Relaxed structures from a DFT study of C on Ge's site at the I3 (T2) stacking fault on (0001) in Ge (P63/mmc)

They can include metastable forms, forms that only their symmetry keeps from distorting, and reference structures, such as a clean host or a free molecule. Many lattices were held, and may come from another functional. Learned potentials proposed many of the starting structures, and made any amorphous part.

A periodic cell with the fault and a point defect at one site (1 C and 191 Ge atoms), relaxed in r2SCAN:
192
Lattice="11.9986 -6.9274 0 0 13.8548 0 0 0 26.3789" pbc="T T T"
Ge 6.001 -3.465 0.022
Ge 9.998 -3.464 0.022
Ge 0.001 0 0.023
Ge 4 0 0.02
Ge 7.999 0 0.021
Ge 2 3.464 0.02
Ge 6 3.464 0.02
Ge 10.001 3.464 0.022
Ge 0 6.929 0.022
Ge 4 6.927 0.021
Ge 8 6.929 0.022
Ge 1.999 10.39 0.022
Ge 6.002 -3.466 2.5
Ge 9.998 -3.463 2.5
Ge 0.002 0.001 2.496
Ge 4.001 0 2.494
Ge 8 0.001 2.495
Ge 2 3.465 2.494
Ge 6.002 3.465 2.494
Ge 10.003 3.464 2.5
Ge 0 6.93 2.5
Ge 4.001 6.928 2.494
Ge 8.002 6.93 2.5
Ge 2 10.389 2.5
Ge 10.003 -5.773 3.338
Ge 4 -2.311 3.328
Ge 7.998 -2.305 3.338
Ge 2 1.155 3.326
Ge 6 1.155 3.325
Ge 9.994 1.154 3.338
Ge -0.001 4.619 3.329
Ge 4 4.618 3.325
Ge 8.001 4.619 3.329
Ge 2.003 8.078 3.338
Ge 5.997 8.078 3.338
Ge 0.002 11.549 3.338
Ge 10.011 -5.773 5.818
Ge 4.001 -2.311 5.803
Ge 7.995 -2.299 5.817
Ge 2.004 1.157 5.798
Ge 5.997 1.157 5.797
Ge 9.989 1.155 5.817
Ge -0.001 4.62 5.803
Ge 4.001 4.615 5.797
Ge 8.002 4.62 5.804
Ge 2.007 8.073 5.817
Ge 5.994 8.073 5.817
Ge 0.006 11.556 5.817
Ge 9.997 -3.458 6.638
Ge 4.002 0.002 6.629
Ge 11.995 0.002 6.638
Ge 2.002 3.465 6.629
Ge 6 3.464 6.629
Ge 10.004 3.469 6.639
Ge 8.006 6.929 6.639
Ge 2.004 10.387 6.638
Ge 5.999 10.387 6.638
Ge 0.022 0.013 6.671
Ge 7.981 0.013 6.67
Ge 4.001 6.905 6.67
Ge 9.997 -3.455 9.113
Ge 4 0.006 9.102
Ge 11.991 -0.002 9.113
Ge 2.005 3.461 9.101
Ge 5.996 3.462 9.102
Ge 10.003 3.472 9.114
Ge 8.008 6.926 9.114
Ge 2.006 10.386 9.113
Ge 5.994 10.386 9.113
Ge 0.04 0.023 9.166
Ge 7.961 0.023 9.165
Ge 4 6.883 9.165
Ge 10.008 -5.767 9.942
Ge 3.999 -2.305 9.934
Ge 7.989 -2.304 9.941
Ge 9.99 1.16 9.941
Ge 0.004 4.616 9.934
Ge 7.996 4.616 9.934
Ge 1.999 8.071 9.94
Ge 5.999 8.071 9.941
Ge 0.01 11.551 9.941
Ge 2.058 1.188 10.008
Ge 5.942 1.188 10.007
Ge 3.999 4.551 10.007
Ge 10.059 -5.754 12.39
Ge 7.954 -2.267 12.389
Ge 11.986 -2.302 12.384
Ge 9.94 1.173 12.39
Ge 8.013 4.626 12.384
Ge 2.014 8.022 12.389
Ge 5.986 8.022 12.389
Ge 4 11.532 12.384
Ge 0.047 11.588 12.39
Ge 2.283 1.318 12.496
Ge 5.718 1.318 12.494
Ge 4 4.293 12.494
Ge 7.999 -4.619 13.208
Ge 2.065 -1.078 13.215
Ge 5.934 -1.078 13.213
Ge 9.982 -1.146 13.21
Ge 0.099 2.327 13.215
C 3.999 2.309 13.192
Ge 7.9 2.328 13.214
Ge 2.033 5.678 13.213
Ge 5.966 5.678 13.213
Ge 10.015 5.782 13.212
Ge 0 9.236 13.207
Ge 3.999 9.218 13.21
Ge 3.997 2.308 15.328
Ge 7.998 -4.619 15.681
Ge 11.996 -4.613 15.683
Ge 5.994 -1.159 15.681
Ge 9.997 -1.154 15.686
Ge 7.998 2.315 15.682
Ge 1.993 5.77 15.681
Ge 6.003 5.769 15.681
Ge 9.999 5.773 15.687
Ge -0.001 9.236 15.681
Ge 3.999 9.235 15.686
Ge 2.004 12.695 15.683
Ge 2.04 1.178 16.415
Ge 5.958 1.178 16.414
Ge 3.999 4.57 16.414
Ge 9.998 -5.771 16.507
Ge 4 -2.311 16.516
Ge 7.997 -2.31 16.506
Ge 9.998 1.157 16.506
Ge -0.001 4.619 16.516
Ge 8 4.619 16.515
Ge 1.998 8.081 16.506
Ge 6.001 8.08 16.506
Ge 0.002 11.544 16.507
Ge 2.029 1.171 18.897
Ge 5.965 1.171 18.896
Ge 3.997 4.579 18.896
Ge 10 -5.77 18.958
Ge 7.992 -2.309 18.957
Ge 11.994 -2.309 18.964
Ge 9.994 1.157 18.957
Ge 7.999 4.618 18.964
Ge 1.996 8.076 18.957
Ge 5.999 8.076 18.957
Ge 0.003 11.545 18.958
Ge 3.998 11.542 18.964
Ge 0.022 0.013 19.75
Ge 7.974 0.014 19.749
Ge 3.999 6.899 19.748
Ge 9.995 -3.46 19.789
Ge 3.998 0.003 19.773
Ge 11.993 0 19.789
Ge 2.002 3.461 19.773
Ge 5.994 3.461 19.771
Ge 10 3.467 19.789
Ge 8.002 6.927 19.789
Ge 2.001 10.386 19.789
Ge 5.997 10.386 19.789
Ge 0.011 0.007 22.238
Ge 7.988 0.007 22.237
Ge 4 6.914 22.237
Ge 9.997 -3.462 22.263
Ge 4 0.004 22.252
Ge 11.996 0 22.262
Ge 2.003 3.462 22.253
Ge 5.997 3.462 22.251
Ge 10.001 3.465 22.263
Ge 8.002 6.928 22.263
Ge 2 10.388 22.263
Ge 5.999 10.388 22.262
Ge 10.005 -5.774 23.088
Ge 3.999 -2.308 23.091
Ge 7.995 -2.303 23.087
Ge 2.002 1.155 23.091
Ge 5.996 1.156 23.09
Ge 9.991 1.153 23.087
Ge 0.001 4.617 23.091
Ge 3.999 4.614 23.09
Ge 7.997 4.617 23.09
Ge 2.004 8.075 23.087
Ge 5.994 8.076 23.087
Ge 0.002 11.551 23.088
Ge 10.001 -5.774 25.565
Ge 3.999 -2.31 25.567
Ge 7.998 -2.307 25.564
Ge 1.999 1.154 25.566
Ge 5.999 1.154 25.565
Ge 9.996 1.154 25.564
Ge 0 4.618 25.567
Ge 3.999 4.617 25.565
Ge 7.999 4.618 25.567
Ge 2.001 8.08 25.564
Ge 5.997 8.08 25.564
Ge 0 11.548 25.565

A periodic cell with the fault and a point defect at one site (1 C and 191 Ge atoms), relaxed in r2SCAN:
192
Lattice="11.9986 -6.9274 0 0 13.8548 0 0 0 26.3789" pbc="T T T"
Ge 5.998 -3.463 0.027
Ge 9.999 -3.464 0.031
Ge -0.001 0 0.024
Ge 4 0 0.023
Ge 7.998 0.001 0.026
Ge 2 3.465 0.023
Ge 5.999 3.464 0.032
Ge 10 3.464 0.026
Ge 0 6.926 0.027
Ge 4 6.927 0.026
Ge 8 6.928 0.026
Ge 2 10.391 0.031
Ge 5.996 -3.462 2.503
Ge 10.003 -3.467 2.509
Ge 0 -0.001 2.497
Ge 3.999 -0.001 2.497
Ge 7.996 0.001 2.502
Ge 1.999 3.463 2.497
Ge 5.995 3.46 2.51
Ge 10.001 3.465 2.502
Ge 0.001 6.923 2.503
Ge 3.999 6.923 2.503
Ge 8.002 6.928 2.502
Ge 2 10.395 2.509
Ge 3.998 -2.302 3.346
Ge 7.999 -2.311 3.331
Ge 5.991 1.149 3.346
Ge 1.999 1.153 3.325
Ge 9.998 1.153 3.33
Ge 0.006 4.613 3.346
Ge 3.991 4.613 3.346
Ge 7.996 4.616 3.331
Ge 11.997 4.625 3.346
Ge 1.999 8.082 3.332
Ge 5.998 8.081 3.33
Ge 10.004 8.077 3.346
Ge 10.015 -5.78 5.828
Ge 3.996 -2.294 5.828
Ge 7.998 -2.31 5.803
Ge 5.982 1.147 5.827
Ge 1.999 1.153 5.796
Ge 9.998 1.153 5.801
Ge 0.012 4.605 5.828
Ge 3.986 4.605 5.827
Ge 7.999 4.617 5.803
Ge 1.999 8.08 5.804
Ge 5.999 8.08 5.801
Ge 0.003 11.561 5.828
Ge 5.998 -3.464 6.635
Ge 9.998 -3.464 6.638
Ge 7.997 0 6.634
Ge 6.001 3.463 6.638
Ge 10.002 3.464 6.634
Ge 0 6.924 6.635
Ge 4 6.924 6.634
Ge 8.002 6.927 6.634
Ge 2 10.388 6.638
Ge 0.031 0.017 6.693
Ge 3.969 0.017 6.692
Ge 2 3.427 6.692
Ge 6.005 -3.466 9.107
Ge 10.008 -3.469 9.109
Ge 8.002 -0.006 9.107
Ge 5.992 3.458 9.109
Ge 9.995 3.462 9.107
Ge 0.002 6.931 9.107
Ge 3.998 6.93 9.107
Ge 7.996 6.922 9.107
Ge 2.001 10.399 9.11
Ge 0.044 0.024 9.196
Ge 3.956 0.024 9.195
Ge 2 3.411 9.196
Ge 4.007 -2.308 9.933
Ge 8.007 -2.316 9.928
Ge 6 1.145 9.932
Ge 9.998 1.153 9.935
Ge 0.006 4.621 9.933
Ge 3.993 4.621 9.932
Ge 7.991 4.612 9.928
Ge 11.991 4.619 9.933
Ge 1.999 8.09 9.928
Ge 5.999 8.08 9.935
Ge 9.997 8.073 9.932
Ge 2 1.153 10.276
Ge 10.098 -5.787 12.375
Ge 8.016 -2.318 12.375
Ge 3.964 -2.219 12.375
Ge 5.904 1.14 12.375
C 2.002 1.155 12.382
Ge 10.001 1.155 12.387
Ge 0.061 4.541 12.375
Ge 3.941 4.54 12.375
Ge 7.986 4.609 12.375
Ge 2.002 8.099 12.375
Ge 6.001 8.081 12.387
Ge 0.039 11.637 12.375
Ge 2.001 -0.828 13.09
Ge 0.284 2.145 13.09
Ge 3.718 2.145 13.09
Ge 8.06 -4.633 13.204
Ge 6.012 -1.163 13.196
Ge 10.041 -1.199 13.204
Ge 7.94 2.295 13.204
Ge 5.958 5.727 13.204
Ge 2 5.786 13.196
Ge 9.987 5.765 13.196
Ge 0.019 9.295 13.204
Ge 3.983 9.293 13.204
Ge 2.001 -1.084 15.607
Ge 0.062 2.274 15.607
Ge 3.94 2.274 15.607
Ge 8.013 -4.621 15.677
Ge 6.007 -1.159 15.67
Ge 10.009 -1.164 15.677
Ge 7.988 2.306 15.677
Ge 2.001 5.781 15.67
Ge 5.992 5.764 15.677
Ge 9.993 5.769 15.67
Ge 0.005 9.25 15.677
Ge 3.997 9.249 15.677
Ge 10.03 -5.768 16.47
Ge 3.984 -2.285 16.47
Ge 8.006 -2.311 16.504
Ge 5.972 1.159 16.469
Ge 10.001 1.155 16.494
Ge 0.013 4.592 16.47
Ge 3.99 4.592 16.469
Ge 7.996 4.616 16.504
Ge 2.002 8.088 16.504
Ge 6.001 8.083 16.494
Ge 0.02 11.57 16.47
Ge 2.002 1.155 16.571
Ge 10.014 -5.767 18.935
Ge 3.988 -2.299 18.935
Ge 5.985 1.16 18.935
Ge 9.999 1.155 18.949
Ge 0.003 4.603 18.935
Ge 3.997 4.603 18.935
Ge 6 8.082 18.949
Ge 0.012 11.556 18.935
Ge 7.999 -2.309 18.956
Ge 2 1.155 19.007
Ge 8 4.619 18.956
Ge 2 8.082 18.956
Ge 5.991 -3.459 19.77
Ge 10.002 -3.464 19.781
Ge 4.006 -0.002 19.798
Ge 7.992 0.007 19.77
Ge 2.001 3.47 19.798
Ge 5.998 3.463 19.78
Ge 10.01 3.469 19.771
Ge 0 6.918 19.77
Ge 4.002 6.918 19.77
Ge 8.009 6.934 19.771
Ge 11.995 6.926 19.799
Ge 2.001 10.394 19.781
Ge 5.997 -3.461 22.252
Ge 10.001 -3.463 22.259
Ge 4.004 -0.001 22.271
Ge 7.997 0.004 22.252
Ge 2.001 3.469 22.271
Ge 5.999 3.464 22.258
Ge 10.004 3.466 22.253
Ge 0 6.924 22.252
Ge 4.002 6.924 22.253
Ge 8.004 6.931 22.253
Ge 11.997 6.927 22.271
Ge 2.001 10.394 22.259
Ge 9.997 -5.77 23.098
Ge 7.998 -2.308 23.089
Ge 11.997 -2.308 23.098
Ge 2 1.155 23.096
Ge 6.001 1.157 23.098
Ge 9.999 1.155 23.088
Ge 4.002 4.619 23.098
Ge 8 4.62 23.089
Ge 2 8.081 23.089
Ge 6 8.082 23.088
Ge 0.001 11.544 23.098
Ge 3.999 11.544 23.098
Ge 9.997 -5.772 25.572
Ge 7.998 -2.309 25.569
Ge 11.996 -2.309 25.572
Ge 1.999 1.154 25.57
Ge 5.999 1.156 25.572
Ge 9.998 1.154 25.567
Ge 4.001 4.618 25.572
Ge 7.999 4.618 25.569
Ge 1.999 8.081 25.569
Ge 5.998 8.082 25.567
Ge 0 11.544 25.572
Ge 3.998 11.544 25.572

A periodic cell with the fault and a point defect at one site (1 C and 191 Ge atoms), relaxed in r2SCAN:
192
Lattice="11.9986 -6.9274 0 0 13.8548 0 0 0 26.3789" pbc="T T T"
Ge 5.998 -3.463 0.034
Ge 10.002 -3.464 0.035
Ge 4.004 -0.001 0.016
Ge 7.998 0.003 0.034
Ge 2.001 3.468 0.016
Ge 5.999 3.463 0.035
Ge 10.003 3.465 0.034
Ge 0 6.925 0.034
Ge 4.001 6.925 0.034
Ge 8.002 6.93 0.034
Ge 11.996 6.926 0.017
Ge 2.001 10.394 0.035
Ge 5.994 -3.46 2.512
Ge 10.006 -3.467 2.515
Ge 4.005 -0.002 2.486
Ge 7.994 0.005 2.512
Ge 2.001 3.469 2.486
Ge 5.995 3.461 2.514
Ge 10.007 3.468 2.512
Ge 0.001 6.921 2.512
Ge 4.001 6.921 2.512
Ge 8.007 6.932 2.512
Ge 11.996 6.926 2.487
Ge 2.001 10.399 2.515
Ge 8 -2.31 3.334
Ge 2 1.155 3.284
Ge 9.999 1.155 3.34
Ge 7.999 4.618 3.333
Ge 2 8.083 3.334
Ge 6 8.082 3.34
Ge 10.012 -5.777 3.355
Ge 3.997 -2.296 3.355
Ge 5.986 1.151 3.355
Ge 0.01 4.609 3.355
Ge 3.99 4.609 3.355
Ge 0.004 11.559 3.355
Ge 2 1.154 5.737
Ge 10.028 -5.777 5.839
Ge 3.99 -2.282 5.84
Ge 7.996 -2.307 5.805
Ge 5.971 1.15 5.839
Ge 9.999 1.154 5.815
Ge 0.019 4.596 5.84
Ge 3.981 4.596 5.839
Ge 8.003 4.62 5.804
Ge 2 8.077 5.805
Ge 6 8.082 5.815
Ge 0.011 11.573 5.84
Ge 5.993 -3.454 6.637
Ge 9.994 -3.459 6.642
Ge 7.989 0.003 6.636
Ge 6.007 3.468 6.642
Ge 10.009 3.473 6.636
Ge 0.005 6.916 6.637
Ge 3.997 6.916 6.636
Ge 8.013 6.93 6.636
Ge 2.001 10.385 6.642
Ge 0.062 0.036 6.705
Ge 3.94 0.036 6.704
Ge 2.001 3.394 6.704
Ge 9.988 -3.456 9.113
Ge 5.959 -3.42 9.107
Ge 7.94 0.013 9.106
Ge 6.012 3.47 9.113
Ge 10.041 3.508 9.106
Ge 0.018 6.87 9.106
Ge 3.982 6.869 9.106
Ge 8.059 6.941 9.106
Ge 2.001 10.378 9.113
Ge 0.283 0.163 9.218
Ge 3.717 0.163 9.218
Ge 2 3.137 9.218
Ge 10.096 -5.76 9.934
Ge 7.984 -2.302 9.934
Ge 3.94 -2.232 9.934
C 1.998 1.153 9.926
Ge 5.901 1.167 9.934
Ge 9.998 1.154 9.923
Ge 0.037 4.528 9.934
Ge 3.962 4.526 9.934
Ge 8.014 4.626 9.934
Ge 1.999 8.065 9.934
Ge 5.999 8.081 9.923
Ge 0.06 11.623 9.934
Ge 2.001 1.155 12.033
Ge 9.999 -5.766 12.377
Ge 7.992 -2.304 12.382
Ge 11.993 -2.312 12.376
Ge 6.001 1.162 12.376
Ge 10 1.155 12.376
Ge 4.007 4.616 12.376
Ge 8.008 4.623 12.382
Ge 2.001 8.073 12.382
Ge 6.001 8.082 12.376
Ge 0.007 11.541 12.377
Ge 3.994 11.541 12.377
Ge 2 -1.103 13.113
Ge 0.045 2.283 13.113
Ge 3.956 2.284 13.112
Ge 7.997 -4.615 13.203
Ge 5.991 -1.151 13.2
Ge 9.994 -1.155 13.203
Ge 8.002 2.312 13.203
Ge 2 5.763 13.2
Ge 6.004 5.773 13.203
Ge 10.007 5.777 13.2
Ge 0.003 9.232 13.203
Ge 3.998 9.232 13.203
Ge 1.999 -1.119 15.619
Ge 0.031 2.29 15.619
Ge 3.968 2.291 15.619
Ge 8.001 -4.62 15.679
Ge 6 -1.156 15.675
Ge 10.001 -1.157 15.679
Ge 7.997 2.307 15.679
Ge 2 5.773 15.675
Ge 5.997 5.771 15.679
Ge 9.998 5.772 15.675
Ge 0 9.238 15.679
Ge 3.999 9.238 15.679
Ge 10.016 -5.767 16.482
Ge 3.987 -2.297 16.481
Ge 8 -2.31 16.506
Ge 2.001 1.155 16.513
Ge 5.983 1.16 16.482
Ge 9.999 1.154 16.508
Ge 0.004 4.601 16.481
Ge 3.997 4.601 16.482
Ge 7.999 4.618 16.506
Ge 2 8.082 16.506
Ge 6 8.082 16.508
Ge 0.014 11.557 16.482
Ge 10.006 -5.769 18.944
Ge 5.991 1.159 18.944
Ge -0.001 4.607 18.943
Ge 3.999 4.608 18.944
Ge 0.008 11.549 18.944
Ge 3.99 11.549 18.943
Ge 7.997 -2.309 18.959
Ge 1.999 1.154 18.966
Ge 9.998 1.154 18.96
Ge 8 4.618 18.959
Ge 1.999 8.079 18.959
Ge 5.998 8.081 18.96
Ge 5.993 -3.46 19.78
Ge 9.999 -3.464 19.785
Ge 4 -0.001 19.786
Ge 7.993 0.003 19.781
Ge 2 3.464 19.786
Ge 6 3.463 19.786
Ge 10.005 3.467 19.781
Ge 0 6.919 19.78
Ge 4 6.92 19.781
Ge 8.005 6.931 19.781
Ge 2 10.39 19.785
Ge -0.001 13.854 19.787
Ge 5.998 -3.463 22.261
Ge 9.998 -3.463 22.263
Ge 0 0 22.264
Ge 4.002 -0.001 22.264
Ge 7.998 0.001 22.261
Ge 2.001 3.465 22.264
Ge 6.001 3.465 22.263
Ge 10.002 3.465 22.261
Ge 0.001 6.925 22.261
Ge 4.001 6.925 22.261
Ge 8.002 6.929 22.261
Ge 2.001 10.39 22.263
Ge 9.998 -5.771 23.097
Ge 7.997 -2.309 23.1
Ge 11.997 -2.31 23.097
Ge 2 1.154 23.094
Ge 6 1.156 23.097
Ge 9.999 1.154 23.097
Ge 4.001 4.618 23.097
Ge 8.001 4.619 23.1
Ge 2 8.08 23.1
Ge 5.999 8.082 23.097
Ge 0.001 11.544 23.097
Ge 3.998 11.544 23.097
Ge 9.997 -5.771 25.571
Ge 7.999 -2.309 25.579
Ge 11.996 -2.308 25.57
Ge 2 1.154 25.569
Ge 6.002 1.157 25.57
Ge 9.999 1.154 25.577
Ge 4.003 4.619 25.57
Ge 8 4.618 25.579
Ge 2 8.081 25.579
Ge 5.999 8.082 25.577
Ge 0.001 11.543 25.571
Ge 3.999 11.543 25.571

A periodic cell with the fault and a point defect at one site (1 C and 191 Ge atoms), relaxed in r2SCAN:
192
Lattice="11.9986 -6.9274 0 0 13.8548 0 0 0 26.3789" pbc="T T T"
Ge 6 -3.463 0.026
Ge 9.999 -3.472 0.042
Ge 0 0 0.026
Ge 3.993 0.004 0.043
Ge 7.999 0 0.028
Ge 2 3.456 0.043
Ge 6 3.464 0.026
Ge 10.006 3.467 0.043
Ge 0.001 6.928 0.026
Ge 4 6.927 0.028
Ge 8.006 6.932 0.042
Ge 1.993 10.395 0.043
Ge 6.003 -3.465 2.497
Ge 10.003 -3.48 2.523
Ge -0.001 0 2.498
Ge 3.982 0.006 2.524
Ge 7.999 0.001 2.5
Ge 1.996 3.446 2.524
Ge 5.995 3.461 2.497
Ge 10.012 3.476 2.524
Ge 0 6.933 2.497
Ge 3.999 6.927 2.5
Ge 8.016 6.933 2.523
Ge 1.986 10.403 2.524
Ge 4.003 -2.312 3.328
Ge 8.001 -2.311 3.332
Ge 5.994 1.152 3.332
Ge 9.998 1.159 3.333
Ge -0.001 4.624 3.328
Ge 3.995 4.615 3.332
Ge 7.993 4.616 3.328
Ge 1.999 8.086 3.332
Ge 6.002 8.08 3.331
Ge 10.027 -5.79 3.392
Ge 1.968 1.137 3.393
Ge -0.001 11.58 3.392
Ge 4 -2.31 5.794
Ge 7.997 -2.309 5.802
Ge 5.998 1.155 5.803
Ge 10 1.155 5.803
Ge 0 4.62 5.794
Ge 3.999 4.617 5.803
Ge 7.997 4.618 5.794
Ge 1.998 8.082 5.802
Ge 5.999 8.084 5.802
Ge 10.038 -5.795 5.894
Ge 1.959 1.131 5.895
Ge -0.001 11.592 5.895
Ge 5.999 -3.462 6.63
Ge 10.003 -3.458 6.631
Ge 4.001 -0.005 6.632
Ge 8 0.001 6.627
Ge 1.996 3.468 6.632
Ge 6 3.464 6.63
Ge 9.993 3.466 6.631
Ge 0.001 6.927 6.631
Ge 4 6.928 6.627
Ge 7.997 6.923 6.63
Ge 2.005 10.393 6.631
Ge -0.001 0.001 6.976
Ge 6.015 -3.472 9.101
Ge 10.063 -3.539 9.095
C 0 0.001 9.11
Ge 3.901 -0.018 9.097
Ge 7.999 0.002 9.099
Ge 1.935 3.387 9.097
Ge 5.984 3.455 9.102
Ge 10.033 3.559 9.096
Ge 0.001 6.945 9.102
Ge 4 6.927 9.099
Ge 8.098 6.91 9.095
Ge 1.966 10.484 9.096
Ge 10.281 -5.935 9.812
Ge 1.715 0.99 9.813
Ge 0 11.872 9.813
Ge 8.043 -2.349 9.919
Ge 11.997 -2.296 9.927
Ge 5.939 1.136 9.92
Ge 10.012 1.215 9.919
Ge 3.953 4.576 9.92
Ge 7.986 4.612 9.926
Ge 1.987 8.141 9.919
Ge 6.057 8.063 9.919
Ge 4.01 11.538 9.927
Ge 10.059 -5.806 12.301
Ge 1.943 1.121 12.301
Ge 0.002 11.614 12.301
Ge 3.997 -2.307 12.376
Ge 8.01 -2.313 12.368
Ge 5.992 1.149 12.368
Ge 9.999 1.166 12.368
Ge 0.001 4.615 12.376
Ge 3.991 4.614 12.368
Ge 8.004 4.621 12.376
Ge 2.002 8.093 12.368
Ge 6.01 8.077 12.368
Ge 8.039 -4.641 13.142
Ge 3.961 2.287 13.143
Ge 0.001 9.282 13.143
Ge 1.996 -1.152 13.209
Ge 6.002 -1.163 13.197
Ge 10.005 -1.148 13.197
Ge 0.001 2.303 13.209
Ge 7.992 2.311 13.197
Ge 1.995 5.779 13.198
Ge 5.997 5.765 13.197
Ge 10.004 5.776 13.208
Ge 4.008 9.238 13.197
Ge 8.021 -4.63 15.639
Ge 3.98 2.297 15.641
Ge 0.001 9.26 15.64
Ge 2 -1.154 15.685
Ge 6.004 -1.159 15.675
Ge 10.001 -1.149 15.675
Ge 0.001 2.309 15.685
Ge 7.995 2.308 15.675
Ge 2 5.778 15.676
Ge 5.996 5.769 15.675
Ge 10.001 5.773 15.684
Ge 4.006 9.235 15.675
Ge 10.004 -5.774 16.511
Ge 4.004 -2.31 16.505
Ge 8.006 -2.32 16.492
Ge 1.998 1.153 16.512
Ge 5.989 1.156 16.492
Ge 10.007 1.165 16.492
Ge 0.002 4.622 16.505
Ge 3.997 4.608 16.492
Ge 7.998 4.617 16.505
Ge 1.995 8.092 16.492
Ge 6.013 8.084 16.492
Ge 0.002 11.55 16.512
Ge 9.999 -5.773 18.965
Ge 4.001 -2.31 18.961
Ge 8 -2.316 18.952
Ge 2.001 1.154 18.966
Ge 5.994 1.156 18.952
Ge 10.004 1.157 18.952
Ge 0 4.619 18.961
Ge 3.999 4.612 18.952
Ge 7.998 4.616 18.96
Ge 1.995 8.085 18.952
Ge 6.005 8.083 18.952
Ge 0 11.544 18.966
Ge 6.001 -3.464 19.792
Ge 10.001 -3.463 19.791
Ge 0.001 0 19.792
Ge 4.001 -0.001 19.792
Ge 8 0 19.775
Ge 2 3.465 19.792
Ge 5.999 3.463 19.792
Ge 9.998 3.464 19.791
Ge 0.001 6.928 19.792
Ge 4.001 6.927 19.775
Ge 8 6.926 19.79
Ge 2.002 10.391 19.791
Ge 6.001 -3.464 22.271
Ge 10.001 -3.463 22.267
Ge 0.001 0 22.268
Ge 4.001 -0.001 22.268
Ge 8 0 22.259
Ge 2 3.464 22.268
Ge 6 3.463 22.272
Ge 9.999 3.464 22.268
Ge 0.001 6.928 22.272
Ge 4.001 6.927 22.259
Ge 8 6.926 22.267
Ge 2.002 10.392 22.268
Ge 9.999 -5.773 23.099
Ge 3.999 -2.309 23.108
Ge 8.002 -2.309 23.101
Ge 2 1.154 23.1
Ge 5.999 1.152 23.102
Ge 9.997 1.156 23.101
Ge 0 4.616 23.108
Ge 3.997 4.619 23.102
Ge 8 4.619 23.107
Ge 2.002 8.083 23.101
Ge 6 8.079 23.101
Ge 0 11.545 23.1
Ge 9.999 -5.774 25.573
Ge 3.994 -2.307 25.586
Ge 8.002 -2.311 25.577
Ge 1.998 1.154 25.574
Ge 5.995 1.152 25.578
Ge 9.998 1.158 25.578
Ge 0 4.613 25.586
Ge 3.995 4.616 25.578
Ge 8.003 4.62 25.585
Ge 2 8.085 25.578
Ge 6.002 8.079 25.577
Ge -0.001 11.546 25.574
